Relaxed structures from a DFT study of these cases:
- the reaction O-H* + Hf(MeCp)2Me(OMe) → O-Hf(MeCp)2(OMe)* + CH4 (Hf(MeCp)2Me(OMe) = methoxo(methyl)bis(methylcyclopentadienyl)hafnium) on methylated amorphous SiO2 (a model of SiOCH), with 2.8 Si-CH3 and 1.4 OH per nm²
- the reaction O-H* + Hf(MeCp)2Me(OMe) → O-Hf(MeCp)2Me* + MeOH (Hf(MeCp)2Me(OMe) = methoxo(methyl)bis(methylcyclopentadienyl)hafnium) on methylated amorphous SiO2 (a model of SiOCH), with 2.8 Si-CH3 and 1.4 OH per nm²
- methoxo(methyl)bis(methylcyclopentadienyl)hafnium adsorbed on methylated amorphous SiO2 (a model of SiOCH), with 2.8 Si-CH3 and 1.4 OH per nm²

They can include metastable forms and reference structures, such as a clean host or a free molecule. Learned potentials proposed many of the starting structures, and made any amorphous part.

A slab (C18H40HfO57Si29), relaxed in r2SCAN+rVV10 with the first 34 atoms held:
145
Lattice="12.0481 0 0 -0.1842 12.0409 0 0 0 35" pbc="T T F"
H 6.495 8.504 6
H 1.397 2.37 6.221
H 5.891 4.253 6.189
H 11.44 11.547 6.236
O 0.269 11.59 6.618
O 0.771 2.226 6.933
O 8.161 3.645 7.092
H 10.634 4.226 7.212
Si 6.606 3.958 7.436
Si 6.571 8.685 7.449
Si 0.771 0.764 7.654
O 7.192 10.182 7.744
H 2.94 4.14 7.884
Si 9.444 3.98 8.027
O 5.941 2.668 8.148
O 7.549 7.546 8.092
O 5.076 8.57 8.086
O 2.237 0.405 8.21
O 6.488 5.182 8.481
O 9.145 0.083 8.704
O 11.695 0.874 8.784
O 9.067 5.368 8.81
O 3.884 10.753 8.875
O 9.703 2.679 8.951
Si 7.654 6.183 8.968
Si 7.948 10.878 9
Si 3.326 0.06 9.346
Si 10.2 1.178 9.301
Si 4.285 9.267 9.312
O 8.806 9.659 9.647
O 2.968 8.441 9.835
O 6.863 11.426 10.101
O 5.329 9.28 10.562
O 2.308 11.819 10.685
Si 3.012 4.3 9.33
O 3.011 5.895 9.468
O 4.473 1.164 9.664
Si 5.365 2.517 9.668
O 4.378 3.745 9.99
O 1.797 3.604 10.151
O 7.31 6.465 10.518
Si 2.85 7.024 10.582
O 6.539 2.644 10.8
O 10.323 1.084 10.904
Si 9.204 9.489 11.214
O 1.41 6.787 11.295
O 10.681 10.036 11.489
O 11.73 3.25 11.551
O 4.136 7.033 11.584
Si 1.3 3.314 11.667
O 9.02 7.975 11.721
Si 7.091 11.471 11.713
Si 10.469 2.321 11.938
O 9.047 3.154 11.874
Si 4.971 8.401 11.919
Si 7.577 2.424 12.03
Si 7.678 7.095 11.953
Si 2.005 0.295 12.129
O 7.917 0.857 12.051
O 8.18 10.362 12.098
O 1.979 1.93 12.209
O 0.315 11.84 12.335
O 6.411 7.967 12.519
O 1.691 4.569 12.65
O 5.861 11.26 12.74
Si 1.162 6.117 12.759
Si 11.434 10.614 12.796
O 3.978 9.246 12.873
O 8.008 5.97 13.039
O 0.284 9.361 13.287
O 2.737 11.614 13.255
O 10.763 1.805 13.425
O 11.705 6.12 13.37
O 7.06 2.78 13.525
H 9.222 3.888 13.744
O 1.936 7.17 13.744
O 10.422 11.243 13.909
Si 3.351 10.28 13.954
Si 1.136 8.477 14.343
Si 5.957 11.263 14.404
Si 10.302 0.703 14.53
O 9.17 4.277 14.627
Si 8.507 5.77 14.579
H 8.263 10.382 14.714
O 8.73 0.985 14.773
H 7.024 9.134 14.778
O 6.181 0.757 14.895
Si 7.365 1.87 14.886
Si 11.307 6.476 14.95
O 2.268 9.495 14.887
O 4.523 10.724 14.949
H 1.253 2.175 14.985
O 9.717 6.803 14.966
H 2.876 1.466 15.095
C 7.261 10.159 15.071
H 6.226 5.491 15.424
O 0.067 7.855 15.386
C 2.031 1.838 15.68
C 7.107 6.053 15.735
H 6.849 7.114 15.732
H 11.428 4.167 15.81
O 11.033 0.917 15.927
H 12.003 0.793 16.118
H 0.892 5.06 16.07
C 11.849 5.134 16.086
H 7.254 10.217 16.162
H 2.358 2.708 16.26
O 1.509 0.823 16.516
C 7.248 2.76 16.484
H 6.377 3.415 16.519
H 4.482 1.055 16.626
H 8.14 3.338 16.707
H 7.358 5.777 16.76
H -0.037 10.258 16.806
H 11.553 5.357 17.114
H 7.115 1.998 17.258
H 2.306 8.791 17.334
H 4.149 10.569 17.469
C 4.309 0.749 17.646
H 3.945 3.533 17.816
C 0.114 10.503 17.848
C 4.048 11.445 18.093
H 10.879 0.095 18.175
Hf 1.948 0.275 18.395
C 1.958 8.745 18.366
H 1.411 7.806 18.486
C 11.455 11.484 18.577
H 1.591 3.035 18.676
C 1.074 9.903 18.701
C 4.135 1.605 18.753
C 4.257 3.092 18.764
H 5.299 3.381 18.93
H 2.83 8.702 19.021
H 0.068 2.254 19.092
C 1.151 2.202 19.237
C 3.852 11.472 19.493
H 3.659 3.537 19.559
C 3.94 0.779 19.894
C -0.08 11.499 19.894
C 0.939 10.526 19.972
H 3.767 10.612 20.138
H 1.35 2.392 20.297
H 11.834 0.112 20.69
H 3.767 1.136 20.899
H 1.518 10.286 20.851

A slab (C18H40HfO57Si29), relaxed in r2SCAN+rVV10 with the first 34 atoms held:
145
Lattice="12.0481 0 0 -0.1842 12.0409 0 0 0 35" pbc="T T F"
H 6.495 8.504 6
H 1.397 2.37 6.221
H 5.891 4.253 6.189
H 11.44 11.547 6.236
O 0.269 11.59 6.618
O 0.771 2.226 6.933
O 8.161 3.645 7.092
H 10.634 4.226 7.212
Si 6.606 3.958 7.436
Si 6.571 8.685 7.449
Si 0.771 0.764 7.654
O 7.192 10.182 7.744
H 2.94 4.14 7.884
Si 9.444 3.98 8.027
O 5.941 2.668 8.148
O 7.549 7.546 8.092
O 5.076 8.57 8.086
O 2.237 0.405 8.21
O 6.488 5.182 8.481
O 9.145 0.083 8.704
O 11.695 0.874 8.784
O 9.067 5.368 8.81
O 3.884 10.753 8.875
O 9.703 2.679 8.951
Si 7.654 6.183 8.968
Si 7.948 10.878 9
Si 3.326 0.06 9.346
Si 10.2 1.178 9.301
Si 4.285 9.267 9.312
O 8.806 9.659 9.647
O 2.968 8.441 9.835
O 6.863 11.426 10.101
O 5.329 9.28 10.562
O 2.308 11.819 10.685
Si 3.009 4.296 9.329
O 3.01 5.892 9.458
O 4.473 1.164 9.664
Si 5.364 2.518 9.668
O 4.376 3.744 9.99
O 1.796 3.596 10.15
O 7.308 6.468 10.514
Si 2.851 7.019 10.572
O 6.54 2.653 10.795
O 10.32 1.085 10.905
Si 9.193 9.495 11.222
O 1.406 6.784 11.275
O 11.727 3.241 11.549
O 10.658 10.056 11.529
O 4.138 7.024 11.574
Si 1.297 3.304 11.666
O 9.019 7.977 11.722
Si 7.08 11.477 11.714
Si 10.466 2.316 11.947
O 9.043 3.151 11.893
Si 7.679 7.092 11.949
Si 4.975 8.39 11.911
O 7.915 0.862 12.033
Si 7.568 2.426 12.031
Si 2.004 0.288 12.131
O 8.157 10.357 12.103
O 1.98 1.924 12.215
O 0.312 11.841 12.343
O 6.412 7.96 12.517
O 1.68 4.566 12.642
Si 1.148 6.113 12.734
O 5.85 11.288 12.746
Si 11.426 10.629 12.83
O 3.99 9.237 12.865
O 8.002 5.958 13.025
O 11.682 6.131 13.325
O 0.275 9.371 13.311
O 2.731 11.591 13.254
O 10.771 1.81 13.437
O 7.021 2.777 13.518
H 9.215 3.885 13.712
O 1.922 7.155 13.726
Si 3.358 10.257 13.95
O 10.45 11.271 13.97
Si 1.132 8.46 14.342
Si 5.946 11.276 14.411
Si 10.275 0.735 14.555
O 9.172 4.267 14.599
Si 8.496 5.755 14.565
O 8.686 0.978 14.707
H 3.687 3.221 14.743
H 8.257 10.401 14.718
H 7.024 9.145 14.752
O 6.155 0.762 14.93
H 3.365 1.501 14.929
Si 7.336 1.876 14.884
Si 11.291 6.466 14.909
O 2.289 9.45 14.875
O 9.703 6.794 14.951
O 4.516 10.72 14.952
C 7.255 10.165 15.064
H 2.072 2.681 15.193
C 3.138 2.484 15.338
H 6.231 5.422 15.433
O 0.06 7.828 15.376
H 1.069 11.726 15.415
H 11.438 4.131 15.671
C 7.095 6.022 15.721
H 6.801 7.074 15.691
O 10.883 1.031 15.993
H 0.873 5.042 16.028
C 11.829 5.091 16.007
H 7.24 10.201 16.156
H 11.791 0.955 16.399
C 7.291 2.761 16.489
H 2.493 11.63 16.466
C 1.402 11.687 16.458
H 6.383 3.353 16.611
H 8.164 3.386 16.647
C 3.532 2.568 16.776
H 7.359 5.781 16.751
H 1.009 10.771 16.911
H 11.484 5.267 17.029
H 4.527 0.622 17.143
O 1.102 0.776 17.152
H 7.272 1.987 17.261
H 2.813 4.589 17.377
C 4.213 1.583 17.524
C 3.3 3.664 17.648
H 11.156 2.916 17.864
H 10.523 0.357 18.366
Hf 1.954 1.812 18.634
C 4.442 2.078 18.834
C 11.703 2.808 18.79
C 3.891 3.371 18.908
H 0.799 4.716 18.952
H 3.069 11.416 19.169
C 10.824 0.446 19.409
C 0.557 3.743 19.351
H 4.944 1.552 19.63
C 11.664 1.662 19.621
H 11.174 11.579 19.694
H 3.899 4.022 19.769
C 2.362 12.002 19.766
H 1.484 11.373 19.948
H 9.918 0.497 20.02
C 1.084 3.178 20.537
H 3.019 0.136 20.737
C 0.509 1.895 20.696
H 1.796 3.641 21.202
H 0.714 1.205 21.5

A slab (C18H40HfO57Si29), relaxed in r2SCAN+rVV10 with the first 34 atoms held:
145
Lattice="12.0481 0 0 -0.1842 12.0409 0 0 0 35" pbc="T T F"
H 6.495 8.504 6
H 1.397 2.37 6.221
H 5.891 4.253 6.189
H 11.44 11.547 6.236
O 0.269 11.59 6.618
O 0.771 2.226 6.933
O 8.161 3.645 7.092
H 10.634 4.226 7.212
Si 6.606 3.958 7.436
Si 6.571 8.685 7.449
Si 0.771 0.764 7.654
O 7.192 10.182 7.744
H 2.94 4.14 7.884
Si 9.444 3.98 8.027
O 5.941 2.668 8.148
O 7.549 7.546 8.092
O 5.076 8.57 8.086
O 2.237 0.405 8.21
O 6.488 5.182 8.481
O 9.145 0.083 8.704
O 11.695 0.874 8.784
O 9.067 5.368 8.81
O 3.884 10.753 8.875
O 9.703 2.679 8.951
Si 7.654 6.183 8.968
Si 7.948 10.878 9
Si 3.326 0.06 9.346
Si 10.2 1.178 9.301
Si 4.285 9.267 9.312
O 8.806 9.659 9.647
O 2.968 8.441 9.835
O 6.863 11.426 10.101
O 5.329 9.28 10.562
O 2.308 11.819 10.685
Si 3.015 4.297 9.33
O 3.012 5.891 9.471
O 4.473 1.163 9.663
Si 5.367 2.515 9.669
O 4.382 3.744 9.992
O 1.799 3.59 10.14
O 7.304 6.465 10.515
Si 2.847 7.024 10.58
O 6.54 2.63 10.803
O 10.324 1.085 10.904
Si 9.198 9.482 11.215
O 1.402 6.793 11.283
O 11.728 3.256 11.541
O 10.673 10.033 11.491
O 4.131 7.034 11.585
Si 1.298 3.314 11.658
O 9.016 7.969 11.72
Si 7.089 11.468 11.715
Si 10.47 2.327 11.932
O 9.043 3.151 11.878
Si 4.967 8.402 11.919
Si 7.576 2.414 12.034
Si 7.671 7.091 11.952
Si 2.004 0.293 12.13
O 7.93 0.848 12.06
O 8.171 10.352 12.099
O 1.969 1.928 12.208
O 0.314 11.831 12.336
O 6.407 7.966 12.518
O 1.693 4.575 12.627
Si 1.157 6.119 12.747
O 5.859 11.272 12.745
Si 11.432 10.607 12.795
O 3.979 9.254 12.87
O 7.994 5.961 13.033
O 0.27 9.355 13.297
O 2.728 11.618 13.267
O 10.773 1.809 13.419
O 11.702 6.114 13.355
O 7.053 2.763 13.529
H 9.213 3.894 13.725
O 1.935 7.17 13.729
O 10.42 11.249 13.907
Si 3.351 10.279 13.959
Si 1.134 8.467 14.346
Si 5.959 11.252 14.411
Si 10.31 0.709 14.515
H 3.32 3.467 14.575
O 9.152 4.268 14.615
Si 8.5 5.768 14.572
H 7.049 9.12 14.718
H 8.267 10.387 14.73
O 8.761 1.023 14.819
O 6.214 0.737 14.927
Si 7.368 1.878 14.902
H 1.881 2.499 14.918
Si 11.303 6.46 14.938
O 9.713 6.8 14.944
O 2.264 9.49 14.88
O 4.52 10.728 14.954
C 7.262 10.135 15.057
H 3.503 1.816 15.2
C 2.897 2.73 15.269
O 0.069 7.833 15.384
H 6.254 5.414 15.491
C 7.107 6.049 15.735
H 6.781 7.089 15.665
H 11.321 4.165 15.834
O 11.093 0.913 15.911
H 12.013 0.657 16.006
H 3.549 5.566 16.043
H 0.842 4.955 16.057
C 11.807 5.111 16.075
H 7.231 10.149 16.149
H 2.109 0.286 16.283
C 7.211 2.772 16.492
O 2.855 3.233 16.566
H 6.239 3.264 16.572
H 8.005 3.489 16.672
H 2.37 6.69 16.719
H 7.396 5.866 16.771
H 4.087 7.086 16.769
H 4.796 0.965 16.945
C 3.366 6.269 16.859
H 11.537 5.378 17.1
H 2.183 10.831 17.162
H 7.255 2.005 17.27
C 1.903 11.88 17.282
H 0.882 11.905 17.67
C 4.323 1.007 17.916
C 3.021 0.539 18.214
C 3.472 5.609 18.193
H 5.59 4.911 18.26
H 0.363 2.006 18.476
Hf 3.008 3.079 18.491
H 0.261 3.759 18.547
C 4.625 4.986 18.742
C 0.804 2.895 18.94
H 1.431 5.837 19.021
C 4.877 1.565 19.092
C 2.445 5.486 19.148
H 5.857 2.008 19.185
C 2.781 0.805 19.584
H 0.582 2.839 20.011
H 1.868 0.576 20.112
C 3.921 1.429 20.13
C 4.319 4.56 20.06
C 2.965 4.844 20.304
H 5.003 4.077 20.741
H 4.039 1.752 21.153
H 2.413 4.614 21.203

A slab (C18H40HfO57Si29), relaxed in r2SCAN+rVV10 with the first 34 atoms held:
145
Lattice="12.0481 0 0 -0.1842 12.0409 0 0 0 35" pbc="T T F"
H 6.495 8.504 6
H 1.397 2.37 6.221
H 5.891 4.253 6.189
H 11.44 11.547 6.236
O 0.269 11.59 6.618
O 0.771 2.226 6.933
O 8.161 3.645 7.092
H 10.634 4.226 7.212
Si 6.606 3.958 7.436
Si 6.571 8.685 7.449
Si 0.771 0.764 7.654
O 7.192 10.182 7.744
H 2.94 4.14 7.884
Si 9.444 3.98 8.027
O 5.941 2.668 8.148
O 7.549 7.546 8.092
O 5.076 8.57 8.086
O 2.237 0.405 8.21
O 6.488 5.182 8.481
O 9.145 0.083 8.704
O 11.695 0.874 8.784
O 9.067 5.368 8.81
O 3.884 10.753 8.875
O 9.703 2.679 8.951
Si 7.654 6.183 8.968
Si 7.948 10.878 9
Si 3.326 0.06 9.346
Si 10.2 1.178 9.301
Si 4.285 9.267 9.312
O 8.806 9.659 9.647
O 2.968 8.441 9.835
O 6.863 11.426 10.101
O 5.329 9.28 10.562
O 2.308 11.819 10.685
Si 3.009 4.3 9.33
O 3.013 5.895 9.468
O 4.475 1.163 9.665
Si 5.365 2.518 9.669
O 4.373 3.742 9.99
O 1.789 3.608 10.149
O 7.307 6.47 10.515
Si 2.851 7.024 10.582
O 6.538 2.655 10.802
O 10.328 1.085 10.904
Si 9.203 9.49 11.215
O 1.412 6.785 11.295
O 10.68 10.038 11.488
O 11.733 3.245 11.569
O 4.138 7.035 11.584
Si 1.303 3.313 11.668
O 9.02 7.976 11.722
Si 7.091 11.475 11.714
Si 10.471 2.314 11.949
O 9.051 3.153 11.886
Si 4.974 8.402 11.919
O 7.923 0.862 12.028
Si 7.577 2.426 12.029
Si 7.677 7.098 11.95
Si 2.006 0.294 12.128
O 8.178 10.363 12.099
O 1.987 1.929 12.204
O 0.316 11.841 12.337
O 6.413 7.971 12.519
O 1.697 4.568 12.651
Si 1.165 6.115 12.759
Si 11.441 10.608 12.794
O 5.866 11.281 12.752
O 3.989 9.252 12.875
O 7.997 5.966 13.03
O 0.297 9.354 13.271
O 2.738 11.615 13.256
O 10.762 1.789 13.437
O 11.706 6.117 13.363
O 7.056 2.768 13.528
H 9.222 3.901 13.711
O 1.939 7.163 13.748
O 10.435 11.226 13.916
Si 3.355 10.28 13.956
Si 1.14 8.475 14.341
Si 5.95 11.274 14.418
Si 10.285 0.68 14.529
O 9.185 4.283 14.599
Si 8.51 5.771 14.565
O 8.7 0.922 14.716
H 8.245 10.349 14.7
H 0.915 2.264 14.751
H 6.979 9.131 14.799
O 6.166 0.765 14.927
Si 7.371 1.854 14.885
Si 11.299 6.483 14.938
O 9.71 6.817 14.945
O 2.272 9.491 14.879
H 2.473 1.442 14.961
O 4.514 10.737 14.959
C 7.246 10.152 15.077
C 1.758 2.12 15.433
H 6.237 5.479 15.429
O 0.062 7.858 15.376
H 2.239 3.091 15.574
C 7.12 6.041 15.734
H 6.859 7.101 15.743
H 11.38 4.186 15.838
O 10.947 0.888 15.961
H 4.171 4.118 16.147
H 0.861 5.054 16.07
C 11.821 5.151 16.09
H 11.888 1.101 16.214
H 7.26 10.218 16.168
H 4.277 1.465 16.366
C 7.368 2.743 16.487
H 6.559 3.467 16.561
O 1.289 1.581 16.654
H 8.316 3.243 16.671
H 0.005 10.846 16.692
H 7.384 5.755 16.753
H 11.543 5.402 17.116
C 3.969 4.281 17.206
H 7.204 1.993 17.265
H 3.009 4.796 17.288
H 1.543 10.173 17.251
C 4.186 1.702 17.415
H 4.729 4.967 17.588
C 0.53 10.437 17.556
H 0.021 9.51 17.836
C 4 2.99 17.96
H 10.967 0.61 18.327
H 4.221 11.742 18.36
C 4.249 0.763 18.471
Hf 1.921 1.572 18.553
H 1.488 4.396 18.617
C 0.531 11.397 18.698
H -0.035 3.557 18.899
C 11.801 0.362 18.967
C 1.032 3.555 19.146
C 3.951 2.843 19.373
C 4.125 1.48 19.69
H 2.335 10.786 19.842
C 1.476 11.434 19.753
H 3.812 3.647 20.08
C 0.092 0.995 20.185
H 1.114 3.769 20.217
H 11.6 1.805 20.648
C 1.272 0.399 20.674
H 4.148 1.057 20.682
H 1.791 0.667 21.582

A slab (C18H40HfO57Si29), relaxed in r2SCAN+rVV10 with the first 34 atoms held:
145
Lattice="12.0481 0 0 -0.1842 12.0409 0 0 0 35" pbc="T T F"
H 6.495 8.504 6
H 1.397 2.37 6.221
H 5.891 4.253 6.189
H 11.44 11.547 6.236
O 0.269 11.59 6.618
O 0.771 2.226 6.933
O 8.161 3.645 7.092
H 10.634 4.226 7.212
Si 6.606 3.958 7.436
Si 6.571 8.685 7.449
Si 0.771 0.764 7.654
O 7.192 10.182 7.744
H 2.94 4.14 7.884
Si 9.444 3.98 8.027
O 5.941 2.668 8.148
O 7.549 7.546 8.092
O 5.076 8.57 8.086
O 2.237 0.405 8.21
O 6.488 5.182 8.481
O 9.145 0.083 8.704
O 11.695 0.874 8.784
O 9.067 5.368 8.81
O 3.884 10.753 8.875
O 9.703 2.679 8.951
Si 7.654 6.183 8.968
Si 7.948 10.878 9
Si 3.326 0.06 9.346
Si 10.2 1.178 9.301
Si 4.285 9.267 9.312
O 8.806 9.659 9.647
O 2.968 8.441 9.835
O 6.863 11.426 10.101
O 5.329 9.28 10.562
O 2.308 11.819 10.685
Si 3.02 4.297 9.33
O 3.017 5.892 9.467
O 4.473 1.163 9.66
Si 5.369 2.512 9.672
O 4.388 3.746 9.99
O 1.806 3.596 10.145
O 7.305 6.457 10.517
Si 2.848 7.023 10.576
O 6.529 2.615 10.824
O 10.325 1.091 10.901
Si 9.195 9.479 11.215
O 1.403 6.793 11.281
O 11.721 3.275 11.517
O 10.669 10.028 11.494
O 4.127 7.034 11.586
Si 1.292 3.315 11.658
O 9.015 7.964 11.719
Si 7.091 11.469 11.715
Si 10.464 2.347 11.913
O 9.032 3.163 11.859
Si 4.964 8.401 11.918
Si 7.581 2.403 12.045
Si 7.671 7.087 11.951
Si 1.997 0.293 12.13
O 7.95 0.84 12.062
O 8.158 10.338 12.099
O 1.953 1.927 12.207
O 0.31 11.824 12.325
O 6.403 7.957 12.514
O 1.683 4.575 12.634
Si 1.155 6.12 12.742
O 5.857 11.289 12.745
Si 11.426 10.608 12.796
O 3.981 9.251 12.875
O 7.999 5.967 13.043
O 11.694 6.131 13.344
O 0.255 9.35 13.306
O 2.725 11.613 13.259
O 10.762 1.841 13.398
O 7.093 2.73 13.558
H 9.219 3.885 13.749
O 1.927 7.17 13.732
O 10.407 11.253 13.896
Si 3.346 10.283 13.959
Si 1.13 8.471 14.349
Si 5.962 11.234 14.409
Si 10.376 0.728 14.504
H 7.081 9.095 14.512
O 9.172 4.28 14.629
Si 8.506 5.771 14.579
H 8.258 10.375 14.793
O 8.827 1.009 14.869
Si 7.421 1.845 14.932
Si 11.312 6.452 14.931
O 2.261 9.491 14.884
O 6.28 0.694 14.973
O 9.722 6.806 14.961
C 7.24 10.055 15.002
O 4.519 10.73 14.951
H 6.232 5.503 15.449
O 0.072 7.827 15.397
O 11.39 1.018 15.721
H 11.498 4.113 15.663
C 7.121 6.06 15.75
H 6.867 7.122 15.752
C 11.849 5.078 16.026
H 0.893 5.057 16.075
H 7.118 9.913 16.079
H 9.959 9.462 16.316
H 11.438 0.405 16.464
C 7.272 2.764 16.512
H 6.367 3.37 16.544
H 8.135 3.394 16.714
H 7.379 5.776 16.771
H 11.477 5.223 17.042
C 10.212 10.206 17.056
H 7.193 2.016 17.305
H 9.44 7.276 17.398
H 0.34 9.847 17.388
H 8.29 11.282 17.403
C 11.497 10.409 17.62
C 9.341 11.17 17.621
H -0.029 7.56 18.097
C 9.822 7.329 18.408
C 11.403 11.487 18.536
C 10.068 11.965 18.539
H 9.856 2.012 18.759
H 7.059 7.492 18.821
C 11.189 7.467 18.779
H 0.159 11.878 19.14
C 9.728 1.082 19.321
H 6.813 11.228 19.254
H 8.666 0.969 19.538
Hf 10 9.582 19.461
C 9.046 7.226 19.59
H 7.322 5.961 19.656
C 7.569 7.026 19.666
O 8.234 10.003 20.114
C 6.978 10.593 20.136
C 11.251 7.502 20.183
H 6.189 9.833 20.153
H 10.257 1.195 20.268
H 7.164 7.455 20.583
C 9.928 7.364 20.682
H 0.091 7.63 20.781
H 6.865 11.218 21.029
H 0.195 10.226 21.163
C 11.155 10.317 21.251
H 10.937 11.372 21.444
H 9.639 7.385 21.722
H 10.858 9.755 22.142

A slab (C18H40HfO57Si29), relaxed in r2SCAN+rVV10 with the first 34 atoms held:
145
Lattice="12.0481 0 0 -0.1842 12.0409 0 0 0 35" pbc="T T F"
H 6.495 8.504 6
H 1.397 2.37 6.221
H 5.891 4.253 6.189
H 11.44 11.547 6.236
O 0.269 11.59 6.618
O 0.771 2.226 6.933
O 8.161 3.645 7.092
H 10.634 4.226 7.212
Si 6.606 3.958 7.436
Si 6.571 8.685 7.449
Si 0.771 0.764 7.654
O 7.192 10.182 7.744
H 2.94 4.14 7.884
Si 9.444 3.98 8.027
O 5.941 2.668 8.148
O 7.549 7.546 8.092
O 5.076 8.57 8.086
O 2.237 0.405 8.21
O 6.488 5.182 8.481
O 9.145 0.083 8.704
O 11.695 0.874 8.784
O 9.067 5.368 8.81
O 3.884 10.753 8.875
O 9.703 2.679 8.951
Si 7.654 6.183 8.968
Si 7.948 10.878 9
Si 3.326 0.06 9.346
Si 10.2 1.178 9.301
Si 4.285 9.267 9.312
O 8.806 9.659 9.647
O 2.968 8.441 9.835
O 6.863 11.426 10.101
O 5.329 9.28 10.562
O 2.308 11.819 10.685
Si 3.012 4.296 9.331
O 3.005 5.891 9.471
O 4.473 1.164 9.664
Si 5.367 2.516 9.67
O 4.381 3.745 9.991
O 1.799 3.593 10.152
O 7.303 6.47 10.514
Si 2.849 7.024 10.581
O 6.539 2.637 10.806
O 10.324 1.082 10.904
Si 9.203 9.482 11.212
O 1.409 6.797 11.294
O 10.683 10.029 11.475
O 11.728 3.248 11.553
O 4.137 7.03 11.581
Si 1.298 3.313 11.668
O 9.016 7.97 11.723
Si 7.093 11.466 11.714
Si 10.47 2.317 11.94
O 9.046 3.146 11.886
Si 4.965 8.402 11.917
Si 7.575 2.414 12.039
Si 7.668 7.096 11.952
Si 2.013 0.296 12.133
O 7.926 0.849 12.052
O 8.186 10.359 12.097
O 1.975 1.931 12.223
O 0.324 11.832 12.335
O 6.405 7.974 12.519
O 1.683 4.575 12.642
O 5.868 11.255 12.746
Si 1.157 6.123 12.755
Si 11.446 10.599 12.777
O 3.96 9.247 12.856
O 7.98 5.961 13.032
O 0.295 9.346 13.259
O 2.746 11.626 13.266
O 10.775 1.788 13.423
O 11.695 6.133 13.352
O 7.059 2.759 13.536
H 9.215 3.899 13.704
O 1.934 7.165 13.749
O 10.437 11.221 13.902
Si 3.356 10.279 13.954
Si 1.137 8.479 14.341
Si 5.971 11.241 14.413
Si 10.303 0.677 14.507
O 9.195 4.285 14.591
Si 8.496 5.763 14.567
H 3.789 4.654 14.724
H 8.28 10.357 14.71
O 8.75 0.984 14.784
H 7.043 9.108 14.765
O 6.205 0.728 14.925
Si 7.369 1.86 14.905
H 4.444 3.008 14.876
Si 11.281 6.5 14.924
O 9.691 6.823 14.934
O 2.257 9.51 14.88
O 4.54 10.689 14.945
H 2.704 3.289 15.038
C 7.279 10.13 15.064
C 3.694 3.705 15.269
O 0.048 7.87 15.369
H 6.265 5.356 15.503
C 7.109 6.004 15.745
H 6.769 7.041 15.696
H 2.823 0.881 15.787
H 11.385 4.195 15.772
O 11.063 0.885 15.915
H 11.918 0.494 16.099
H 0.841 5.088 16.101
C 11.798 5.159 16.069
H 7.272 10.178 16.156
H 4.299 6.584 16.362
H 2.544 6.737 16.386
C 7.275 2.753 16.495
H 1.04 2.696 16.551
H 6.329 3.285 16.613
H 8.106 3.435 16.649
O 3.865 3.9 16.638
C 3.138 0.642 16.805
H 4.217 0.808 16.848
H 7.409 5.802 16.774
C 3.454 6.941 16.951
H 3.544 8.027 17.048
H 2.79 11.614 16.967
H 11.457 5.379 17.084
H 7.31 1.991 17.278
C 1.393 2.423 17.534
C 2.395 1.461 17.808
C 3.413 6.289 18.291
Hf 3.308 3.741 18.492
H 1.234 6.133 18.695
H 5.379 1.809 18.782
C 0.948 2.978 18.756
H 5.556 5.969 18.767
H 0.18 3.727 18.872
C 2.247 5.946 19.02
C 4.521 5.891 19.067
C 2.567 1.431 19.213
H 6.045 3.396 19.175
C 5.17 2.75 19.302
H 3.266 0.804 19.744
C 1.677 2.359 19.799
C 2.643 5.404 20.273
C 4.047 5.356 20.295
H 5.098 2.512 20.369
H 1.57 2.553 20.855
H 4.66 4.967 21.093
H 1.98 5.069 21.056
